Relaxed structures: P21212 Pd7Se4(110) on I-42m Cu2ZnGeSe4(101)

1 cell of Pd7Se4(110) on 2 of Cu2ZnGeSe4(101), with [001] along [010]; the film is strained by +4.6% and +0.0% in the plane and −4.1% along its normal. The learned potential PET-MAD placed the film on the substrate, for up to three pairs of terminations. DFT then relaxed up to 6 Å on each side of the interface, with the rest of the substrate held and the rest of the film rigid, and the same atoms of each slab alone.

The interface (20 Cu, 10 Ge, 28 Pd, 56 Se and 10 Zn atoms), relaxed in r2SCAN+rVV10:
124
Lattice="5.5615 0 0 0 12.4476 0 0 0 50.4" pbc="T T F"
Se 4.385 4.56 7.613
Se 1.604 10.784 7.613
Cu 2.961 3.06 8.435
Cu 0.181 9.284 8.435
Zn 3.206 5.93 9.085
Zn 0.425 12.154 9.085
Se 1.289 1.983 9.498
Se 4.07 8.207 9.498
Cu 5.196 3.893 9.762
Cu 2.415 10.116 9.762
Se 1.263 5.602 10.567
Se 4.044 11.826 10.567
Ge 2.793 1.331 11.248
Ge 0.013 7.555 11.248
Se 4.142 3.213 11.819
Se 1.361 9.437 11.819
Cu 2.713 5.056 12.389
Cu 5.494 11.279 12.389
Se 1.417 0.587 13.075
Se 4.198 6.811 13.075
Zn 0 2.508 13.7
Zn 2.781 8.732 13.7
Se 1.417 4.429 14.325
Se 4.198 10.653 14.325
Cu 2.781 0.018 14.944
Cu 0 6.241 14.944
Se 4.144 1.854 15.611
Se 1.363 8.078 15.611
Ge 2.781 3.751 16.187
Ge 0 9.975 16.187
Se 4.144 5.648 16.764
Se 1.363 11.871 16.764
Cu 0 1.26 17.431
Cu 2.781 7.484 17.431
Se 1.417 3.072 18.05
Se 4.198 9.296 18.05
Zn 0 4.993 18.675
Zn 2.781 11.217 18.675
Se 4.198 0.69 19.3
Se 1.417 6.914 19.3
Cu 2.781 2.502 19.919
Cu 0 8.726 19.919
Se 4.144 4.339 20.586
Se 1.363 10.562 20.586
Ge 0 0.012 21.163
Ge 2.781 6.236 21.163
Se 1.363 1.909 21.74
Se 4.144 8.132 21.74
Cu 0 3.745 22.407
Cu 2.781 9.969 22.407
Se 1.417 5.557 23.026
Se 4.198 11.781 23.026
Zn 2.781 1.254 23.651
Zn 0 7.478 23.651
Se 4.198 3.175 24.276
Se 1.417 9.399 24.276
Cu 2.781 4.987 24.895
Cu 0 11.211 24.895
Se 1.363 0.6 25.562
Se 4.144 6.824 25.562
Ge 0 2.497 26.138
Ge 2.781 8.72 26.138
Se 1.344 4.412 26.695
Se 4.211 10.538 26.749
Cu 2.848 12.389 27.29
Cu 0.019 6.269 27.383
Se 4.172 1.815 27.936
Se 1.442 8.041 28.052
Zn 2.851 3.801 28.53
Zn 5.419 9.872 28.85
Se 1.427 11.755 29.073
Se 4.252 5.648 29.263
Cu 0.14 1.207 29.615
Cu 2.84 7.495 29.935
Se 1.529 2.95 30.383
Se 4.04 9.344 30.857
Ge 5.512 4.679 31.13
Ge 2.51 11.292 31.209
Se 4.374 0.499 31.449
Se 1.27 6.709 31.536
Pd 2.625 1.966 32.41
Pd 0.815 12.189 32.822
Pd 4.419 4.056 33.145
Se 2.751 5.826 33.362
Pd 4.666 7.334 33.712
Se 0.927 8.978 33.728
Se 0.773 2.674 33.828
Pd 4.459 10.319 33.753
Pd 4.467 1.108 34.336
Se 2.655 11.826 34.403
Pd 0.844 5.222 34.875
Pd 2.74 3.2 35.227
Pd 2.802 8.738 35.286
Pd 0.844 10.76 35.694
Se 4.613 4.265 36.322
Se 0.022 0.602 36.532
Pd 4.627 6.848 36.503
Se 1.71 6.884 36.544
Pd 2.618 0.63 36.563
Se 4.619 9.403 36.818
Pd 0.871 2.874 37.392
Pd 2.758 4.978 37.792
Pd 2.723 10.557 37.864
Pd 0.818 8.475 38.286
Pd 4.563 0.141 38.72
Se 2.613 1.743 38.808
Pd 4.352 3.37 39.241
Se 0.734 4.869 39.198
Pd 4.519 6.52 39.279
Se 0.815 11.014 39.278
Se 2.489 7.724 39.958
Pd 4.174 9.534 39.987
Pd 0.622 1.702 40.334
Pd 2.65 12.117 40.604
Pd 2.521 5.158 40.873
Pd 1.78 9.607 41.41
Pd 5.372 11.626 41.444
Pd 0.523 7.06 41.453
Pd 4.452 3.226 42.028
Se 1.394 3.203 42.133
Se 5.092 9.193 42.247
Se 4.362 5.623 42.424
Se 3.928 0.825 42.496
Pd 1.458 0.85 42.841

The strained slab of P21212 Pd7Se4(110) alone (28 Pd and 16 Se atoms), relaxed in r2SCAN+rVV10:
44
Lattice="5.5615 0 0 0 12.4476 0 0 0 23.04" pbc="T T F"
Se 1.179 2.422 6.653
Pd 4.739 3.946 6.694
Pd 3.494 1.334 6.934
Se 2.843 5.448 7.103
Pd 0.479 0.125 7.219
Se 0.843 8.64 7.189
Pd 4.553 7.092 7.513
Pd 4.595 10.173 7.602
Se 2.768 11.733 7.986
Pd 0.75 5.274 8.533
Pd 5.282 2.288 8.692
Pd 2.612 3.324 8.68
Pd 2.682 8.674 8.867
Pd 0.971 10.725 9.405
Se 4.557 4.283 10.004
Pd 2.84 0.633 10.125
Se 0.066 0.488 10.228
Se 1.705 6.872 10.226
Pd 4.588 6.885 10.236
Se 4.593 9.404 10.418
Pd 0.918 2.858 11.091
Pd 2.764 4.964 11.472
Pd 2.729 10.543 11.544
Pd 0.825 8.46 11.966
Pd 4.569 0.127 12.4
Se 2.619 1.728 12.488
Pd 4.358 3.356 12.921
Se 0.741 4.854 12.878
Pd 4.525 6.506 12.959
Se 0.821 11 12.958
Se 2.495 7.71 13.638
Pd 4.18 9.519 13.668
Pd 0.629 1.687 14.014
Pd 2.657 12.102 14.284
Pd 2.528 5.144 14.553
Pd 0.53 7.046 15.133
Pd 1.787 9.592 15.09
Pd 5.379 11.612 15.124
Pd 4.459 3.212 15.708
Se 1.401 3.189 15.813
Se 5.099 9.179 15.927
Se 4.369 5.609 16.104
Se 3.935 0.811 16.176
Pd 1.465 0.835 16.521

The interface (20 Cu, 10 Ge, 28 Pd, 56 Se and 10 Zn atoms), relaxed in r2SCAN+rVV10:
124
Lattice="5.5615 0 0 0 12.4476 0 0 0 48" pbc="T T F"
Se 4.385 4.56 6.521
Se 1.604 10.784 6.521
Cu 2.961 3.06 7.343
Cu 0.181 9.284 7.343
Zn 3.206 5.93 7.993
Zn 0.425 12.154 7.993
Se 1.289 1.983 8.406
Se 4.07 8.207 8.406
Cu 5.196 3.893 8.67
Cu 2.415 10.116 8.67
Se 1.263 5.602 9.475
Se 4.044 11.826 9.475
Ge 2.793 1.331 10.156
Ge 0.013 7.555 10.156
Se 4.142 3.213 10.726
Se 1.361 9.437 10.726
Cu 2.713 5.056 11.297
Cu 5.494 11.279 11.297
Se 1.417 0.587 11.982
Se 4.198 6.811 11.982
Zn 0 2.508 12.607
Zn 2.781 8.732 12.607
Se 1.417 4.429 13.232
Se 4.198 10.653 13.232
Cu 2.781 0.018 13.851
Cu 0 6.241 13.851
Se 4.144 1.854 14.518
Se 1.363 8.078 14.518
Ge 2.781 3.751 15.095
Ge 0 9.975 15.095
Se 4.144 5.648 15.672
Se 1.363 11.871 15.672
Cu 0 1.26 16.339
Cu 2.781 7.484 16.339
Se 1.417 3.072 16.958
Se 4.198 9.296 16.958
Zn 0 4.993 17.583
Zn 2.781 11.217 17.583
Se 4.198 0.69 18.208
Se 1.417 6.914 18.208
Cu 2.781 2.502 18.827
Cu 0 8.726 18.827
Se 4.144 4.339 19.494
Se 1.363 10.562 19.494
Ge 0 0.012 20.071
Ge 2.781 6.236 20.071
Se 1.363 1.909 20.647
Se 4.144 8.132 20.647
Cu 0 3.745 21.314
Cu 2.781 9.969 21.314
Se 1.417 5.557 21.934
Se 4.198 11.781 21.934
Zn 2.781 1.254 22.558
Zn 0 7.478 22.558
Se 4.198 3.175 23.183
Se 1.417 9.399 23.183
Cu 2.781 4.987 23.802
Cu 0 11.211 23.802
Se 1.363 0.6 24.469
Se 4.144 6.824 24.469
Ge 0 2.497 25.046
Ge 2.781 8.72 25.046
Se 1.341 4.404 25.626
Se 4.154 10.595 25.637
Cu 5.518 6.233 26.336
Cu 2.764 12.416 26.302
Se 4.18 1.824 26.858
Se 1.424 8.043 26.914
Zn 2.781 3.756 27.519
Zn 5.44 9.899 27.64
Se 1.387 11.78 28.14
Se 4.159 5.616 28.202
Cu 0.215 1.32 28.532
Cu 2.863 7.564 28.779
Se 1.42 3.116 29.457
Se 4.066 9.458 29.67
Se 0.882 7.225 30.077
Se 4.192 0.752 30.195
Ge 5.482 4.985 30.219
Ge 2.611 11.405 30.245
Pd 2.912 2.558 31.357
Pd 2.785 7.763 31.428
Pd 0.933 0.282 31.723
Pd 4.831 4.526 32.536
Se 0.018 10.581 32.633
Pd 2.589 10.651 32.592
Se 1.924 4.376 32.711
Se 4.734 7.099 32.65
Se 4.799 1.942 32.921
Pd 1.057 8.425 33.479
Pd 2.807 0.837 33.868
Pd 2.857 6.335 33.949
Pd 0.93 2.886 34.434
Pd 4.608 11.235 34.787
Se 2.796 9.523 34.884
Se 1.003 0.193 35.372
Pd 4.621 4.766 35.43
Pd 4.635 8.008 35.364
Se 0.892 6.371 35.466
Pd 4.603 1.587 35.945
Se 2.776 3.317 36.007
Pd 0.918 9.951 36.458
Pd 2.881 6.42 36.929
Pd 2.841 12.002 36.858
Pd 0.984 4.356 37.397
Se 4.735 10.909 37.973
Se 2.05 8.446 38.14
Pd 4.67 8.357 38.113
Se 0.069 2.115 38.159
Pd 2.799 2.099 38.158
Se 4.715 5.726 38.454
Pd 1.063 12.323 38.902
Pd 2.701 4.599 39.553
Pd 2.819 10.312 39.567
Pd 1.109 6.85 39.693
Se 2.994 0.788 40.305
Pd 4.583 2.712 40.32
Pd 4.768 8.63 40.839
Pd 4.835 11.691 40.821
Pd 4.805 5.471 41.074
Se 1.073 3.81 41.209
Se 2.991 7.051 41.285
Se 1.046 10.163 41.287
Pd 1.008 1.33 41.523

The strained slab of P21212 Pd7Se4(110) alone (28 Pd and 16 Se atoms), relaxed in r2SCAN+rVV10:
44
Lattice="5.5615 0 0 0 12.4476 0 0 0 23.04" pbc="T T F"
Pd 1.61 2.316 6.585
Se 4.039 2.172 6.894
Se 4.757 6.896 6.974
Se 5.325 10.746 7.191
Se 1.609 4.538 7.476
Pd 4.687 4.494 7.501
Pd 3.729 8.986 7.659
Pd 5.548 0.659 8.025
Pd 0.887 8.394 8.213
Pd 1.934 11.088 8.156
Pd 2.832 6.423 8.559
Pd 2.837 1.134 8.835
Pd 0.818 3.071 9.279
Pd 4.319 11.163 9.581
Se 2.619 9.38 9.841
Se 0.923 6.457 10.239
Se 0.937 0.16 10.279
Pd 4.568 4.906 10.306
Pd 4.579 8.005 10.272
Pd 4.608 1.641 10.833
Se 2.748 3.359 10.851
Pd 0.818 10.019 11.356
Pd 2.793 12.036 11.737
Pd 2.833 6.455 11.808
Pd 0.936 4.39 12.277
Se 4.687 10.944 12.852
Se 0.021 2.149 13.039
Pd 2.752 2.133 13.038
Pd 4.622 8.392 12.992
Se 2.002 8.481 13.019
Se 4.667 5.761 13.333
Pd 1.016 12.358 13.782
Pd 2.653 4.633 14.432
Pd 2.771 10.347 14.446
Pd 1.062 6.884 14.572
Se 2.947 0.823 15.184
Pd 4.535 2.747 15.199
Pd 4.72 8.665 15.718
Pd 4.787 11.726 15.7
Pd 4.757 5.506 15.953
Se 1.026 3.845 16.088
Se 2.944 7.085 16.164
Se 0.998 10.198 16.166
Pd 0.961 1.365 16.402

The interface (20 Cu, 10 Ge, 28 Pd, 56 Se and 10 Zn atoms), relaxed in r2SCAN+rVV10:
124
Lattice="5.5615 0 0 0 12.4476 0 0 0 48" pbc="T T F"
Se 1.168 5.478 6.573
Se 3.949 11.702 6.573
Se 4.241 3.115 7.578
Se 1.46 9.339 7.578
Ge 3.187 1.028 7.693
Ge 0.407 7.252 7.693
Cu 2.768 4.892 8.296
Cu 5.549 11.116 8.296
Se 1.307 0.586 9.025
Se 4.087 6.81 9.025
Zn 5.557 2.623 9.602
Zn 2.777 8.846 9.602
Se 1.454 4.463 10.263
Se 4.235 10.687 10.263
Cu 2.766 0.043 10.86
Cu 5.547 6.267 10.86
Se 4.156 1.877 11.526
Se 1.376 8.101 11.526
Ge 2.781 3.751 12.124
Ge 0 9.975 12.124
Se 4.144 5.648 12.701
Se 1.363 11.871 12.701
Cu 0 1.26 13.368
Cu 2.781 7.484 13.368
Se 1.417 3.072 13.987
Se 4.198 9.296 13.987
Zn 0 4.993 14.612
Zn 2.781 11.217 14.612
Se 4.198 0.69 15.236
Se 1.417 6.914 15.236
Cu 2.781 2.502 15.855
Cu 0 8.726 15.855
Se 4.144 4.339 16.523
Se 1.363 10.562 16.523
Ge 0 0.012 17.099
Ge 2.781 6.236 17.099
Se 1.363 1.909 17.676
Se 4.144 8.132 17.676
Cu 0 3.745 18.343
Cu 2.781 9.969 18.343
Se 1.417 5.557 18.962
Se 4.198 11.781 18.962
Zn 2.781 1.254 19.587
Zn 0 7.478 19.587
Se 4.198 3.175 20.212
Se 1.417 9.399 20.212
Cu 2.781 4.987 20.831
Cu 0 11.211 20.831
Se 1.363 0.6 21.498
Se 4.144 6.824 21.498
Ge 0 2.497 22.075
Ge 2.781 8.72 22.075
Se 1.363 4.393 22.652
Se 4.144 10.617 22.652
Cu 2.781 0.006 23.319
Cu 0 6.23 23.319
Se 4.198 1.818 23.938
Se 1.417 8.042 23.938
Zn 2.781 3.739 24.563
Zn 0 9.963 24.563
Se 4.198 5.66 25.187
Se 1.417 11.884 25.187
Cu 5.532 1.226 25.832
Cu 2.762 7.451 25.836
Se 1.334 3.073 26.436
Se 4.181 9.284 26.433
Ge 2.803 11.168 26.995
Ge 5.537 4.988 27.09
Se 4.159 0.563 27.668
Se 1.385 6.83 27.684
Cu 2.72 2.372 28.242
Cu 0.089 8.737 28.248
Se 3.946 4.366 28.772
Se 1.605 10.511 28.944
Zn 5.403 12.133 29.622
Se 1.286 1.668 30.006
Se 4.077 8.437 29.973
Zn 1.977 7.115 30.2
Cu 5.109 3.175 30.426
Cu 3.371 10.633 30.781
Pd 3.517 5.256 31.067
Pd 5.467 7.322 31.603
Se 3.846 1.688 32.013
Pd 1.89 3.165 32.004
Se 5.497 11.101 31.981
Pd 1.904 0.23 32.137
Pd 1.678 9.352 32.325
Se 0.044 4.776 32.379
Pd 1.921 6.239 32.995
Se 3.618 8.028 33.154
Pd 3.566 10.972 33.625
Pd 5.55 2.053 33.719
Pd 3.717 4.167 33.841
Pd 5.483 9.067 34.44
Se 1.835 3.119 34.974
Pd 1.89 0.417 35.113
Se 4.543 0.317 35.162
Se 0.767 6.74 35.172
Pd 3.72 6.685 35.227
Se 1.82 10.382 35.358
Pd 5.537 4.471 36.005
Pd 3.64 2.33 36.424
Pd 3.676 9.199 36.496
Pd 0.018 11.281 36.918
Se 3.785 5.565 37.441
Pd 1.835 7.167 37.352
Se 0.103 2.439 37.831
Pd 1.879 0.788 37.911
Pd 2.046 3.938 37.873
Se 0.022 8.742 37.91
Pd 2.224 10.222 38.62
Se 3.909 12.031 38.59
Pd 0.214 5.606 38.967
Pd 3.748 7.639 39.236
Pd 3.877 2.15 39.506
Pd 4.618 10.149 40.043
Pd 0.313 0.248 40.086
Pd 1.026 8.13 40.077
Pd 1.946 4.082 40.66
Se 5.004 4.105 40.765
Se 1.306 10.563 40.88
Se 2.036 1.685 41.056
Se 2.47 6.483 41.128
Pd 4.94 6.458 41.473
